Relaxed structures from a DFT study of the CsCl-type RuAl(110) / 7.9 O atoms per nm² / CsCl-type RuAl(110) junction

They can include metastable forms and reference structures, such as a clean host or a free molecule. Learned potentials proposed many of the starting structures, and made any amorphous part.

The stack (Al48O5Ru48), relaxed in r2SCAN under constraints:
101
Lattice="7.3069 0 0 2.4356 8.6113 0 0 0 35" pbc="T T F"
Ru 3.653 0 6.5
Al 6.089 0.861 6.5
Ru 1.218 1.722 6.5
Al 3.653 2.583 6.5
Ru 6.089 3.445 6.5
Al 1.218 4.306 6.5
Ru 3.653 5.167 6.5
Al 6.089 6.028 6.5
Ru 8.525 6.889 6.5
Al 3.653 7.75 6.5
Ru 0 0 8.609
Al 2.436 0.861 8.609
Ru 4.871 1.722 8.609
Al 7.307 2.583 8.609
Ru 2.436 3.445 8.609
Al 4.871 4.306 8.609
Ru 7.307 5.167 8.609
Al 2.436 6.028 8.609
Ru 4.871 6.889 8.609
Al 7.307 7.75 8.609
Al 6.083 0.859 10.701
Ru 1.198 1.73 10.71
Al 3.641 2.567 10.681
Ru 6.095 3.452 10.711
Al 1.217 4.306 10.712
Ru 3.665 5.169 10.704
Al 6.11 6.012 10.702
Ru 8.521 6.882 10.712
Al 3.638 7.764 10.689
Ru 6.089 8.591 10.724
Al 2.416 0.851 12.734
Ru 4.868 1.746 12.835
Al 7.301 2.588 12.822
Ru 2.45 3.422 12.833
Al 4.876 4.295 12.822
Al 2.43 6.005 12.775
Ru 4.894 6.863 12.815
Al 7.292 7.741 12.834
Ru 7.298 5.184 12.895
Ru 9.726 8.609 12.859
Al 3.653 7.651 14.76
Al 5.816 0.707 14.881
Al 3.648 2.49 14.925
Al 1.259 4.179 14.903
Ru 6.079 3.726 15.033
Ru 3.651 5.18 15.011
Ru 6.076 6.26 15.02
Ru 8.571 6.757 15.026
O 4.378 1.162 16.047
O 6.726 1.831 16.032
O 2.101 2.709 16.041
O 4.25 8.582 16.138
Al 1.018 1.429 16.578
Ru 5.025 4.8 17.142
Ru 7.516 5.253 17.101
Ru 7.51 7.833 17.097
Ru 2.6 6.39 17.187
Al 5.286 2.172 17.286
Al 5.055 7.367 17.267
Al 2.648 3.92 17.355
O 0.845 1.281 18.283
Ru 6.3 1.169 19.34
Ru 3.952 3.002 19.315
Al 6.359 3.848 19.341
Ru 1.436 4.74 19.335
Ru 6.294 6.398 19.27
Al 8.686 7.263 19.349
Al 3.879 0.381 19.38
Al 3.883 5.576 19.4
Ru 3.807 8.113 19.376
Al 1.596 2.265 19.544
Al 0.24 0.415 21.525
Ru 2.692 1.253 21.482
Al 5.129 2.104 21.472
Ru 7.545 3.004 21.461
Al 2.697 3.854 21.502
Ru 5.124 4.698 21.474
Al 7.527 5.579 21.469
Ru 2.663 6.431 21.466
Al 5.103 7.281 21.467
Ru 7.533 8.139 21.462
Al 3.889 0.393 23.576
Ru 6.324 1.254 23.576
Al 1.453 2.115 23.576
Ru 3.889 2.976 23.576
Al 6.324 3.837 23.576
Ru 1.453 4.698 23.576
Al 3.889 5.559 23.576
Ru 6.324 6.421 23.576
Al 8.76 7.282 23.576
Ru 3.889 8.143 23.576
Al 0.235 0.393 25.685
Ru 2.671 1.254 25.685
Al 5.106 2.115 25.685
Ru 7.542 2.976 25.685
Al 2.671 3.837 25.685
Ru 5.106 4.698 25.685
Al 7.542 5.559 25.685
Ru 2.671 6.421 25.685
Al 5.106 7.282 25.685
Ru 7.542 8.143 25.685

The stack (Al49O5Ru49), relaxed in r2SCAN under constraints:
103
Lattice="7.3069 0 0 2.4356 8.6113 0 0 0 35" pbc="T T F"
Ru 3.653 0 6.5
Al 6.089 0.861 6.5
Ru 1.218 1.722 6.5
Al 3.653 2.583 6.5
Ru 6.089 3.445 6.5
Al 1.218 4.306 6.5
Ru 3.653 5.167 6.5
Al 6.089 6.028 6.5
Ru 8.525 6.889 6.5
Al 3.653 7.75 6.5
Ru 0 0 8.609
Al 2.436 0.861 8.609
Ru 4.871 1.722 8.609
Al 7.307 2.583 8.609
Ru 2.436 3.445 8.609
Al 4.871 4.306 8.609
Ru 7.307 5.167 8.609
Al 2.436 6.028 8.609
Ru 4.871 6.889 8.609
Al 7.307 7.75 8.609
Al 6.101 0.851 10.701
Ru 1.229 1.713 10.689
Al 3.664 2.601 10.682
Ru 6.106 3.434 10.711
Al 8.519 4.317 10.733
Ru 3.654 5.194 10.701
Al 6.107 6.009 10.726
Ru 8.509 6.895 10.711
Al 3.63 7.767 10.705
Ru 6.077 8.602 10.71
Al 7.372 2.523 12.737
Al 4.866 4.328 12.707
Al 2.418 0.879 12.816
Ru 4.864 1.706 12.787
Al 2.409 6.058 12.754
Ru 4.814 6.934 12.838
Al 7.283 7.753 12.803
Ru 2.48 3.446 12.851
Ru 2.43 8.581 12.922
Ru 7.279 5.122 13.012
Al 6.075 0.932 14.912
Al 3.694 2.579 14.908
Al 1.936 4.719 14.921
Al 5.97 6.292 14.85
Al 6.699 3.72 15.016
Ru 3.588 0.076 15.075
Ru 1.269 1.546 15.058
Ru 8.401 7.069 15.097
Ru 3.539 7.436 15.104
O 5.477 2.579 15.675
O 8.19 3.547 15.958
O 3.302 4.054 16.05
O 6.044 5.015 16.154
Al 4.441 5.061 17.032
Ru 0.208 0.437 17.19
Ru 2.742 1.259 17.264
Ru 4.788 7.524 17.289
Ru 7.36 8.159 17.277
Al 5.205 2.016 17.416
Al 1.96 3.661 17.43
Al 7.258 5.694 17.442
Ru 2.344 6.522 17.421
O 5.048 3.702 18.036
Ru 3.541 2.886 19.43
Ru 5.952 6.468 19.436
Ru 3.586 8.149 19.446
Ru 6.1 1.122 19.487
Al 1.121 2.104 19.487
Ru 8.412 4.704 19.451
Al 3.64 0.363 19.567
Al 6.059 3.842 19.567
Al 3.503 5.581 19.599
Al 8.427 7.248 19.568
Ru 2.349 1.229 21.577
Al 4.788 2.103 21.608
Ru 7.22 2.948 21.598
Al 2.35 3.804 21.6
Ru 4.781 4.683 21.576
Al 7.214 5.532 21.627
Ru 2.349 6.422 21.636
Al 4.792 7.262 21.642
Ru 7.226 8.118 21.636
Al 7.23 0.377 21.668
Al 3.569 0.374 23.717
Ru 6.004 1.235 23.717
Al 1.133 2.096 23.717
Ru 3.569 2.958 23.717
Al 6.004 3.819 23.717
Ru 8.44 4.68 23.717
Al 3.569 5.541 23.717
Ru 6.004 6.402 23.717
Al 8.44 7.263 23.717
Ru 3.569 8.124 23.717
Al 7.222 0.374 25.826
Ru 2.351 1.235 25.826
Al 4.786 2.096 25.826
Ru 7.222 2.958 25.826
Al 2.351 3.819 25.826
Ru 4.786 4.68 25.826
Al 7.222 5.541 25.826
Ru 2.351 6.402 25.826
Al 4.786 7.263 25.826
Ru 7.222 8.124 25.826

The stack (Al48O5Ru48), relaxed in r2SCAN under constraints:
101
Lattice="7.3069 0 0 2.4356 8.6113 0 0 0 35" pbc="T T F"
Ru 3.653 0 6.5
Al 6.089 0.861 6.5
Ru 1.218 1.722 6.5
Al 3.653 2.583 6.5
Ru 6.089 3.445 6.5
Al 1.218 4.306 6.5
Ru 3.653 5.167 6.5
Al 6.089 6.028 6.5
Ru 8.525 6.889 6.5
Al 3.653 7.75 6.5
Ru 0 0 8.609
Al 2.436 0.861 8.609
Ru 4.871 1.722 8.609
Al 7.307 2.583 8.609
Ru 2.436 3.445 8.609
Al 4.871 4.306 8.609
Ru 7.307 5.167 8.609
Al 2.436 6.028 8.609
Ru 4.871 6.889 8.609
Al 7.307 7.75 8.609
Al 6.085 0.853 10.711
Ru 1.198 1.73 10.719
Al 3.632 2.573 10.683
Ru 6.106 3.453 10.726
Al 1.223 4.294 10.711
Ru 3.66 5.157 10.682
Al 6.092 6.017 10.674
Ru 8.513 6.871 10.726
Al 3.643 7.759 10.706
Ru 6.086 8.598 10.715
Al 2.41 0.843 12.734
Al 2.491 5.986 12.729
Ru 4.838 1.766 12.83
Al 7.31 2.549 12.84
Al 4.853 4.297 12.771
Ru 4.944 6.838 12.818
Al 7.266 7.772 12.804
Ru 2.407 3.439 12.905
Ru 7.313 5.175 12.935
Ru 9.719 8.583 12.891
Al 3.784 7.637 14.752
Al 5.734 0.736 14.883
Ru 6.001 3.589 14.942
Ru 8.684 6.879 14.874
Al 3.538 2.477 14.983
Ru 3.698 5.164 14.968
Ru 8.457 4.419 15.065
Ru 6.225 6.082 15.122
O 4.297 1.115 16.015
O 6.667 1.779 16.072
O 2.044 2.62 16.13
O 4.28 8.503 16.193
Al 0.959 1.317 16.597
Ru 4.957 4.586 17.138
Ru 2.433 6.152 17.081
Ru 7.53 7.732 17.052
Al 5.21 2.016 17.324
Al 7.396 5.208 17.349
Al 4.998 7.188 17.281
Al 2.628 3.73 17.452
O 0.746 1.095 18.301
Ru 6.181 6.246 19.349
Al 8.594 7.062 19.335
Al 3.802 0.193 19.389
Ru 6.217 0.991 19.374
Ru 3.885 2.8 19.378
Al 6.266 3.679 19.404
Ru 1.37 4.536 19.416
Al 3.791 5.398 19.384
Ru 3.714 7.937 19.386
Al 1.499 2.078 19.568
Al 0.16 0.232 21.549
Ru 2.606 1.07 21.512
Al 5.045 1.921 21.516
Ru 7.452 2.815 21.506
Al 2.603 3.672 21.533
Ru 5.026 4.522 21.513
Al 7.434 5.4 21.507
Ru 2.581 6.264 21.496
Al 5.019 7.109 21.495
Ru 7.462 7.963 21.492
Al 3.804 0.215 23.608
Ru 6.24 1.077 23.608
Al 1.369 1.938 23.608
Ru 3.804 2.799 23.608
Al 6.24 3.66 23.608
Ru 1.369 4.521 23.608
Al 3.804 5.382 23.608
Ru 6.24 6.243 23.608
Al 8.676 7.104 23.608
Ru 3.804 7.966 23.608
Al 0.151 0.215 25.718
Ru 2.587 1.077 25.718
Al 5.022 1.938 25.718
Ru 7.458 2.799 25.718
Al 2.587 3.66 25.718
Ru 5.022 4.521 25.718
Al 7.458 5.382 25.718
Ru 2.587 6.243 25.718
Al 5.022 7.104 25.718
Ru 7.458 7.966 25.718

The stack (Al48O5Ru48), relaxed in r2SCAN under constraints:
101
Lattice="7.3069 0 0 2.4356 8.6113 0 0 0 35" pbc="T T F"
Ru 3.653 0 6.5
Al 6.089 0.861 6.5
Ru 1.218 1.722 6.5
Al 3.653 2.583 6.5
Ru 6.089 3.445 6.5
Al 1.218 4.306 6.5
Ru 3.653 5.167 6.5
Al 6.089 6.028 6.5
Ru 8.525 6.889 6.5
Al 3.653 7.75 6.5
Ru 0 0 8.609
Al 2.436 0.861 8.609
Ru 4.871 1.722 8.609
Al 7.307 2.583 8.609
Ru 2.436 3.445 8.609
Al 4.871 4.306 8.609
Ru 7.307 5.167 8.609
Al 2.436 6.028 8.609
Ru 4.871 6.889 8.609
Al 7.307 7.75 8.609
Al 6.063 0.878 10.732
Ru 1.182 1.735 10.696
Al 3.643 2.57 10.66
Ru 6.098 3.45 10.717
Al 1.23 4.307 10.735
Ru 3.666 5.164 10.704
Al 6.118 6.008 10.705
Ru 8.522 6.892 10.721
Al 3.639 7.756 10.687
Ru 6.098 8.585 10.703
Al 2.377 0.803 12.645
Al 7.291 2.585 12.81
Al 4.916 4.305 12.819
Al 2.458 5.98 12.779
Ru 4.911 6.856 12.799
Al 7.278 7.771 12.849
Ru 4.77 1.786 12.897
Ru 2.502 3.373 12.85
Ru 7.328 5.199 12.909
Ru 9.709 8.59 12.858
Al 3.789 7.666 14.777
Al 5.82 0.828 14.86
Al 1.29 4.251 14.907
Ru 3.775 5.2 14.982
Ru 8.683 6.839 15.01
Al 3.026 1.688 15.143
Ru 6.14 3.795 15.065
Ru 6.171 6.359 15.062
O 1.931 0.384 15.907
O 2.239 3.058 15.934
O 6.787 1.888 16.028
O 4.442 1.208 16.128
Al 0.341 0.517 16.879
Ru 5.144 4.908 17.146
Ru 7.645 5.407 17.138
Ru 2.782 6.5 17.139
Ru 7.642 7.949 17.109
Al 5.162 7.514 17.207
Al 5.368 2.316 17.268
Al 2.757 3.962 17.376
O 0.973 1.4 18.246
Ru 6.428 1.3 19.325
Ru 4.077 3.11 19.323
Al 6.484 3.968 19.322
Ru 1.565 4.86 19.339
Ru 6.417 6.52 19.264
Al 8.839 7.38 19.325
Ru 3.971 8.243 19.335
Al 4.007 0.5 19.355
Al 4.005 5.69 19.386
Al 1.719 2.377 19.497
Ru 7.672 3.118 21.438
Ru 2.795 6.555 21.449
Ru 7.668 8.26 21.441
Al 0.374 0.536 21.503
Ru 2.815 1.372 21.46
Al 5.255 2.225 21.468
Al 2.823 3.97 21.493
Ru 5.25 4.821 21.461
Al 7.653 5.699 21.461
Al 5.235 7.406 21.458
Al 4.019 0.515 23.56
Ru 6.454 1.376 23.56
Al 1.583 2.237 23.56
Ru 4.019 3.098 23.56
Al 6.454 3.959 23.56
Ru 1.583 4.82 23.56
Al 4.019 5.681 23.56
Ru 6.454 6.543 23.56
Al 8.89 7.404 23.56
Ru 4.019 8.265 23.56
Al 0.365 0.515 25.669
Ru 2.801 1.376 25.669
Al 5.237 2.237 25.669
Ru 7.672 3.098 25.669
Al 2.801 3.959 25.669
Ru 5.237 4.82 25.669
Al 7.672 5.681 25.669
Ru 2.801 6.543 25.669
Al 5.237 7.404 25.669
Ru 7.672 8.265 25.669

The stack (Al49O5Ru49), relaxed in r2SCAN under constraints:
103
Lattice="7.3069 0 0 2.4356 8.6113 0 0 0 35" pbc="T T F"
Ru 3.653 0 6.5
Al 6.089 0.861 6.5
Ru 1.218 1.722 6.5
Al 3.653 2.583 6.5
Ru 6.089 3.445 6.5
Al 1.218 4.306 6.5
Ru 3.653 5.167 6.5
Al 6.089 6.028 6.5
Ru 8.525 6.889 6.5
Al 3.653 7.75 6.5
Ru 0 0 8.609
Al 2.436 0.861 8.609
Ru 4.871 1.722 8.609
Al 7.307 2.583 8.609
Ru 2.436 3.445 8.609
Al 4.871 4.306 8.609
Ru 7.307 5.167 8.609
Al 2.436 6.028 8.609
Ru 4.871 6.889 8.609
Al 7.307 7.75 8.609
Al 6.077 0.871 10.684
Ru 1.217 1.747 10.686
Al 3.654 2.587 10.69
Ru 6.099 3.444 10.701
Al 8.509 4.323 10.742
Ru 3.638 5.154 10.744
Al 6.097 6.025 10.706
Ru 8.534 6.877 10.707
Al 3.667 7.722 10.717
Ru 6.078 8.609 10.708
Al 7.4 7.833 12.644
Al 2.392 0.873 12.692
Ru 7.302 0.038 12.805
Al 7.296 2.616 12.762
Al 4.916 4.25 12.758
Al 2.423 6.028 12.823
Ru 4.791 1.741 12.881
Ru 4.85 6.776 12.904
Ru 2.449 3.452 12.963
Ru 7.323 5.13 12.998
O 6.737 7.111 14.187
Al 6.139 1.091 14.82
Al 3.42 7.744 14.815
Al 3.548 0.078 14.935
Ru 1.231 1.712 14.912
Ru 6.184 3.53 15.025
Ru 3.979 5.069 14.991
Ru 3.6 2.613 15.148
Ru 1.436 4.269 15.162
Al 7.859 6.733 15.598
O 5.091 0.052 15.919
O 4.869 7.634 15.923
O 2.216 7.306 16.113
O 6.853 6.454 17.047
Ru 7.312 2.317 17.14
Ru 4.872 3.921 17.184
Ru 2.36 0.746 17.265
Al 4.898 1.332 17.339
Ru 2.639 5.596 17.307
Al 5.05 6.507 17.336
Al 2.435 3.165 17.381
Al 7.361 4.762 17.363
Al 2.49 8.412 17.531
Ru 6.137 0.591 19.444
Ru 3.711 2.276 19.404
Al 6.152 3.142 19.432
Ru 1.278 4.055 19.434
Ru 3.798 7.453 19.371
Al 1.279 1.456 19.473
Al 3.733 4.861 19.481
Ru 6.161 5.687 19.497
Al 8.668 6.611 19.503
Al 6.148 8.349 19.483
Al 2.533 3.168 21.548
Ru 7.4 7.481 21.542
Al 2.534 8.322 21.542
Ru 2.508 0.59 21.571
Al 4.932 1.462 21.569
Ru 7.393 2.307 21.56
Ru 4.972 4.035 21.553
Al 7.414 4.891 21.582
Ru 2.539 5.75 21.574
Al 4.963 6.624 21.565
Ru 6.176 0.583 23.657
Al 1.305 1.444 23.657
Ru 3.741 2.305 23.657
Al 6.176 3.166 23.657
Ru 1.305 4.027 23.657
Al 3.741 4.888 23.657
Ru 6.176 5.75 23.657
Al 8.612 6.611 23.657
Ru 3.741 7.472 23.657
Al 6.176 8.333 23.657
Ru 2.523 0.583 25.767
Al 4.958 1.444 25.767
Ru 7.394 2.305 25.767
Al 2.523 3.166 25.767
Ru 4.958 4.027 25.767
Al 7.394 4.888 25.767
Ru 2.523 5.75 25.767
Al 4.958 6.611 25.767
Ru 7.394 7.472 25.767
Al 2.523 8.333 25.767

The stack (Al49O5Ru49), relaxed in r2SCAN under constraints:
103
Lattice="7.3069 0 0 2.4356 8.6113 0 0 0 35" pbc="T T F"
Ru 3.653 0 6.5
Al 6.089 0.861 6.5
Ru 1.218 1.722 6.5
Al 3.653 2.583 6.5
Ru 6.089 3.445 6.5
Al 1.218 4.306 6.5
Ru 3.653 5.167 6.5
Al 6.089 6.028 6.5
Ru 8.525 6.889 6.5
Al 3.653 7.75 6.5
Ru 0 0 8.609
Al 2.436 0.861 8.609
Ru 4.871 1.722 8.609
Al 7.307 2.583 8.609
Ru 2.436 3.445 8.609
Al 4.871 4.306 8.609
Ru 7.307 5.167 8.609
Al 2.436 6.028 8.609
Ru 4.871 6.889 8.609
Al 7.307 7.75 8.609
Ru 3.648 0.011 10.73
Al 6.104 0.83 10.685
Ru 1.208 1.704 10.73
Al 3.637 2.594 10.662
Ru 6.097 3.45 10.708
Al 1.222 4.292 10.692
Ru 3.65 5.168 10.707
Al 6.08 6.016 10.703
Ru 8.53 6.875 10.734
Al 3.644 7.761 10.715
Ru 4.907 1.796 12.727
Al 7.201 7.671 12.687
Al 2.429 0.833 12.838
Al 7.32 2.566 12.825
Ru 2.439 3.381 12.807
Al 4.854 4.316 12.793
Ru 7.279 5.111 12.826
Al 2.445 6.001 12.775
Ru 0.047 0.035 12.913
Ru 4.793 6.892 12.891
O 8.034 8.115 14.211
O 8.8 5.803 14.398
Al 3.602 2.602 14.822
Al 5.949 5.998 14.832
Al 1.225 4.093 14.89
Al 5.891 1.079 14.981
Ru 1.171 1.658 15.1
Ru 6.122 3.489 15.1
Ru 3.695 5.093 15.113
Ru 3.925 7.804 15.258
Al 8.671 7.146 15.637
O 4.166 1.258 15.828
O 7 6.562 16.204
O 6.046 0.121 16.576
Ru 2.521 3.596 17.079
Ru 2.5 0.957 17.24
Ru 7.412 2.767 17.282
Ru 5.044 4.301 17.261
Al 5.042 1.578 17.422
Ru 2.929 6.095 17.36
Al 5.369 7.049 17.363
Al 0.249 0.102 17.51
Al 7.609 5.304 17.462
Ru 3.849 2.67 19.328
Ru 1.483 4.391 19.411
Ru 3.889 7.839 19.45
Al 3.855 0.098 19.493
Ru 6.317 1.008 19.55
Al 1.454 1.815 19.464
Al 6.297 3.558 19.508
Al 3.912 5.243 19.543
Ru 6.328 6.106 19.476
Al 8.786 6.971 19.5
Ru 7.539 7.842 21.547
Al 0.248 0.064 21.604
Ru 2.662 0.97 21.575
Al 5.064 1.824 21.597
Ru 7.542 2.684 21.585
Al 2.672 3.529 21.554
Ru 5.105 4.384 21.602
Al 7.553 5.255 21.594
Ru 2.666 6.102 21.587
Al 5.092 6.996 21.596
Al 3.882 0.089 23.681
Ru 6.318 0.95 23.681
Al 1.446 1.811 23.681
Ru 3.882 2.672 23.681
Al 6.318 3.533 23.681
Ru 1.446 4.394 23.681
Al 3.882 5.255 23.681
Ru 6.318 6.117 23.681
Al 8.753 6.978 23.681
Ru 3.882 7.839 23.681
Al 0.228 0.089 25.79
Ru 2.664 0.95 25.79
Al 5.1 1.811 25.79
Ru 7.535 2.672 25.79
Al 2.664 3.533 25.79
Ru 5.1 4.394 25.79
Al 7.535 5.255 25.79
Ru 2.664 6.117 25.79
Al 5.1 6.978 25.79
Ru 7.535 7.839 25.79

The stack (Al49O5Ru49), relaxed in r2SCAN under constraints:
103
Lattice="7.3069 0 0 2.4356 8.6113 0 0 0 35" pbc="T T F"
Ru 3.653 0 6.5
Al 6.089 0.861 6.5
Ru 1.218 1.722 6.5
Al 3.653 2.583 6.5
Ru 6.089 3.445 6.5
Al 1.218 4.306 6.5
Ru 3.653 5.167 6.5
Al 6.089 6.028 6.5
Ru 8.525 6.889 6.5
Al 3.653 7.75 6.5
Ru 0 0 8.609
Al 2.436 0.861 8.609
Ru 4.871 1.722 8.609
Al 7.307 2.583 8.609
Ru 2.436 3.445 8.609
Al 4.871 4.306 8.609
Ru 7.307 5.167 8.609
Al 2.436 6.028 8.609
Ru 4.871 6.889 8.609
Al 7.307 7.75 8.609
Ru 3.643 0.016 10.718
Al 6.088 0.848 10.686
Ru 1.211 1.707 10.739
Al 3.645 2.592 10.729
Ru 6.082 3.438 10.703
Al 1.237 4.288 10.691
Ru 3.668 5.165 10.698
Al 6.08 6.034 10.675
Ru 8.536 6.887 10.717
Al 3.643 7.762 10.715
Al 2.444 5.959 12.724
Al 7.203 7.646 12.657
Al 2.467 0.9 12.841
Ru 4.941 1.753 12.814
Al 7.319 2.607 12.83
Al 4.837 4.306 12.822
Ru 7.264 5.14 12.77
Ru 0.067 0.035 12.919
Ru 2.42 3.438 12.88
Ru 4.809 6.92 12.88
O 8.002 8.288 14.136
Al 3.638 2.601 14.914
Al 8.501 4.408 14.881
Al 6.067 6.065 14.895
Ru 3.635 5.209 15.048
Ru 1.156 1.875 15.092
Ru 6.081 3.515 15.071
Al 9.081 7.086 15.126
Ru 4.09 8.103 15.122
Al 5.994 1.004 15.292
O 7.769 5.953 15.682
O 5.861 7.5 15.928
O 4.381 1.361 16.06
O 8.762 8.227 16.498
Ru 2.523 3.796 17.106
Ru 5.026 4.629 17.231
Ru 2.454 1.262 17.282
Ru 7.408 2.884 17.274
Ru 2.884 6.305 17.341
Al 7.515 5.433 17.441
Al 5.18 7.248 17.53
Al 0.18 0.385 17.58
Al 4.993 2.161 17.559
Ru 3.761 2.959 19.446
Ru 1.45 4.645 19.397
Al 3.817 0.36 19.517
Al 1.381 2.07 19.507
Al 6.261 3.806 19.51
Al 3.888 5.521 19.532
Ru 6.334 6.362 19.478
Al 8.747 7.222 19.535
Ru 3.842 8.098 19.492
Ru 6.235 1.242 19.55
Al 0.195 0.332 21.631
Ru 2.616 1.224 21.605
Al 5.025 2.081 21.633
Ru 7.488 2.944 21.606
Al 2.61 3.799 21.607
Ru 5.061 4.647 21.614
Al 7.514 5.512 21.618
Ru 2.628 6.361 21.61
Al 5.06 7.246 21.616
Ru 7.494 8.099 21.584
Al 3.839 0.35 23.71
Ru 6.275 1.212 23.71
Al 1.403 2.073 23.71
Ru 3.839 2.934 23.71
Al 6.275 3.795 23.71
Ru 1.403 4.656 23.71
Al 3.839 5.517 23.71
Ru 6.275 6.378 23.71
Al 8.71 7.239 23.71
Ru 3.839 8.101 23.71
Al 0.186 0.35 25.819
Ru 2.621 1.212 25.819
Al 5.057 2.073 25.819
Ru 7.493 2.934 25.819
Al 2.621 3.795 25.819
Ru 5.057 4.656 25.819
Al 7.493 5.517 25.819
Ru 2.621 6.378 25.819
Al 5.057 7.239 25.819
Ru 7.493 8.101 25.819

The stack (Al48O5Ru48), relaxed in r2SCAN under constraints:
101
Lattice="7.3069 0 0 2.4356 8.6113 0 0 0 35" pbc="T T F"
Ru 3.653 0 6.5
Al 6.089 0.861 6.5
Ru 1.218 1.722 6.5
Al 3.653 2.583 6.5
Ru 6.089 3.445 6.5
Al 1.218 4.306 6.5
Ru 3.653 5.167 6.5
Al 6.089 6.028 6.5
Ru 8.525 6.889 6.5
Al 3.653 7.75 6.5
Ru 0 0 8.609
Al 2.436 0.861 8.609
Ru 4.871 1.722 8.609
Al 7.307 2.583 8.609
Ru 2.436 3.445 8.609
Al 4.871 4.306 8.609
Ru 7.307 5.167 8.609
Al 2.436 6.028 8.609
Ru 4.871 6.889 8.609
Al 7.307 7.75 8.609
Al 6.112 0.852 10.697
Ru 1.219 1.715 10.71
Al 3.645 2.605 10.711
Ru 6.091 3.437 10.703
Al 8.522 4.308 10.704
Ru 3.638 5.187 10.714
Al 6.083 6.021 10.687
Ru 8.539 6.898 10.715
Al 3.647 7.758 10.734
Ru 6.102 8.601 10.687
Al 2.473 0.815 12.736
Al 4.831 4.277 12.736
Ru 4.903 1.702 12.803
Al 7.267 2.579 12.788
Ru 7.276 5.187 12.835
Al 7.32 7.731 12.796
Ru 2.37 3.433 12.869
Al 2.435 6.008 12.855
Ru 4.852 6.857 12.874
Ru 2.477 8.595 12.95
Al 3.685 2.467 14.742
Ru 1.278 1.676 14.864
Ru 8.486 6.912 14.947
Ru 6.102 8.592 14.915
Al 6.117 0.885 15.004
Al 8.028 4.182 14.99
Al 5.887 5.962 14.995
Ru 3.697 7.805 15.134
O 6.512 4.449 15.942
O 1.884 4.908 16.141
O 4.501 5.881 16.222
O 4.038 3.28 16.268
Al 7.162 7.654 16.953
Ru 2.212 0.688 17.072
Ru 7.388 2.305 17.092
Al 2.427 3.381 17.139
Al 5.174 4.366 17.144
Al 2.898 6.043 17.079
Ru 4.83 1.456 17.241
Ru 9.533 8.423 17.26
O 6.581 6.524 18.174
Ru 1.081 1.425 19.297
Ru 5.955 3.121 19.267
Ru 3.41 4.825 19.254
Ru 8.422 6.616 19.306
Al 3.526 7.47 19.347
Ru 5.942 8.326 19.286
Al 5.934 0.587 19.406
Al 3.551 2.26 19.389
Al 8.306 4.003 19.407
Al 5.835 5.6 19.503
Ru 4.698 6.568 21.447
Ru 9.583 8.282 21.442
Al 2.282 0.51 21.471
Ru 4.697 1.38 21.465
Al 7.118 2.258 21.472
Ru 2.245 3.083 21.451
Al 4.683 3.964 21.466
Ru 7.132 4.829 21.465
Al 2.254 5.69 21.469
Al 7.145 7.4 21.473
Al 5.92 0.529 23.559
Ru 1.049 1.391 23.559
Al 3.485 2.252 23.559
Ru 5.92 3.113 23.559
Al 8.356 3.974 23.559
Ru 3.485 4.835 23.559
Al 5.92 5.696 23.559
Ru 8.356 6.557 23.559
Al 3.485 7.418 23.559
Ru 5.92 8.28 23.559
Al 2.267 0.529 25.669
Ru 4.703 1.391 25.669
Al 7.138 2.252 25.669
Ru 2.267 3.113 25.669
Al 4.703 3.974 25.669
Ru 7.138 4.835 25.669
Al 2.267 5.696 25.669
Ru 4.703 6.557 25.669
Al 7.138 7.418 25.669
Ru 9.574 8.28 25.669

The stack (Al48O5Ru48), relaxed in r2SCAN under constraints:
101
Lattice="7.3069 0 0 2.4356 8.6113 0 0 0 35" pbc="T T F"
Ru 3.653 0 6.5
Al 6.089 0.861 6.5
Ru 1.218 1.722 6.5
Al 3.653 2.583 6.5
Ru 6.089 3.445 6.5
Al 1.218 4.306 6.5
Ru 3.653 5.167 6.5
Al 6.089 6.028 6.5
Ru 8.525 6.889 6.5
Al 3.653 7.75 6.5
Ru 0 0 8.609
Al 2.436 0.861 8.609
Ru 4.871 1.722 8.609
Al 7.307 2.583 8.609
Ru 2.436 3.445 8.609
Al 4.871 4.306 8.609
Ru 7.307 5.167 8.609
Al 2.436 6.028 8.609
Ru 4.871 6.889 8.609
Al 7.307 7.75 8.609
Al 6.098 0.831 10.692
Ru 1.213 1.72 10.702
Al 3.639 2.593 10.675
Ru 6.101 3.444 10.695
Al 1.252 4.282 10.656
Ru 3.653 5.173 10.72
Al 6.052 6.051 10.693
Al 3.645 7.738 10.728
Ru 3.653 0.006 10.756
Ru 8.498 6.872 10.758
Ru 7.358 5.1 12.73
Al 2.403 0.887 12.788
Ru 4.884 1.767 12.77
Al 7.335 2.555 12.824
Ru 2.425 3.467 12.848
Al 4.889 4.305 12.764
Al 2.441 6.007 12.83
Ru 7.292 0 12.905
Ru 4.84 6.846 12.879
Al 7.299 7.789 12.87
O 6.288 7.675 14.437
Al 6.08 0.917 14.841
Al 3.678 2.523 14.802
Al 6.309 5.871 14.762
Al 3.286 7.503 14.938
Ru 1.232 1.914 15.035
Ru 6.124 3.426 15.016
Ru 1.297 4.477 15.011
Ru 3.798 5.017 15.01
O 1.893 0.016 15.999
O 4.89 0.657 16.196
Al 6.007 8.109 16.339
O 6.405 6.367 16.488
Ru 2.762 3.46 17.037
Ru 2.838 6.123 17.13
Ru 7.548 2.998 17.162
Ru 5.15 4.667 17.232
Al 0.551 0.292 17.285
Al 5.139 2.115 17.264
Al 7.76 5.509 17.296
O 5.838 8.15 18.156
Ru 6.555 1.234 19.275
Al 1.663 2.049 19.3
Ru 4.038 2.953 19.305
Ru 1.595 4.598 19.282
Al 8.912 7.208 19.319
Ru 4.048 7.988 19.319
Al 6.462 3.812 19.395
Al 3.972 5.475 19.382
Ru 6.382 6.36 19.366
Al 4.165 0.467 19.455
Al 0.413 0.311 21.437
Ru 2.832 1.204 21.426
Ru 7.714 2.897 21.442
Al 7.685 5.491 21.439
Ru 2.805 6.354 21.441
Ru 7.718 8.077 21.432
Al 5.28 2.056 21.461
Al 2.816 3.778 21.451
Ru 5.253 4.634 21.456
Al 5.266 7.226 21.491
Al 4.044 0.324 23.545
Ru 6.479 1.185 23.545
Al 1.608 2.046 23.545
Ru 4.044 2.907 23.545
Al 6.479 3.768 23.545
Ru 1.608 4.63 23.545
Al 4.044 5.491 23.545
Ru 6.479 6.352 23.545
Al 8.915 7.213 23.545
Ru 4.044 8.074 23.545
Al 0.39 0.324 25.655
Ru 2.826 1.185 25.655
Al 5.262 2.046 25.655
Ru 7.697 2.907 25.655
Al 2.826 3.768 25.655
Ru 5.262 4.63 25.655
Al 7.697 5.491 25.655
Ru 2.826 6.352 25.655
Al 5.262 7.213 25.655
Ru 7.697 8.074 25.655
